Relaxed structures from a DFT study of these cases:
- the sublimation Al2Br6(s) → Al2Br6(g); molecular crystal, 2 formula units per primitive cell
- the sublimation 1/2 Al2Br6(s) → AlBr3(g); molecular crystal, 2 formula units per primitive cell
- gaseous Al2Br6 in the saturated vapor over solid Al2Br6; molecular crystal, 2 formula units per primitive cell
- gaseous AlBr3 in the saturated vapor over solid Al2Br6; molecular crystal, 2 formula units per primitive cell
- gaseous AlBr3, the monomer of Al2Br6; 2 formula units per primitive cell

They can include metastable forms, forms that only their symmetry keeps from distorting, and reference structures, such as a clean host or a free molecule. Many lattices were held, and may come from another functional.

The crystal (Al2Br6), relaxed in rev-vdW-DF2 with the lattice free:
{"group": "P2_1/c", "cell": {"a": 7.469, "b": 6.92, "c": 10.108, "beta": 96.66}, "sites": [["Al", "4e", 0.2982, 0.5958, 0.9505], ["Br", "4e", 0.0882, 0.0879, 0.3302], ["Br", "4e", 0.2489, 0.5903, 0.4938], ["Br", "4e", 0.421, 0.0706, 0.6533]]}

A free molecule (2 Al and 6 Br atoms), relaxed in rev-vdW-DF2:
8
pbc="F F F"
Br 2.27 -1.736 -1.84
Br 1.664 2.136 -2.055
Br -2.27 1.736 1.84
Br -1.664 -2.136 2.055
Br 1.227 0.262 1.266
Br -1.227 -0.262 -1.266
Al 1.188 0.121 -1.176
Al -1.188 -0.121 1.176
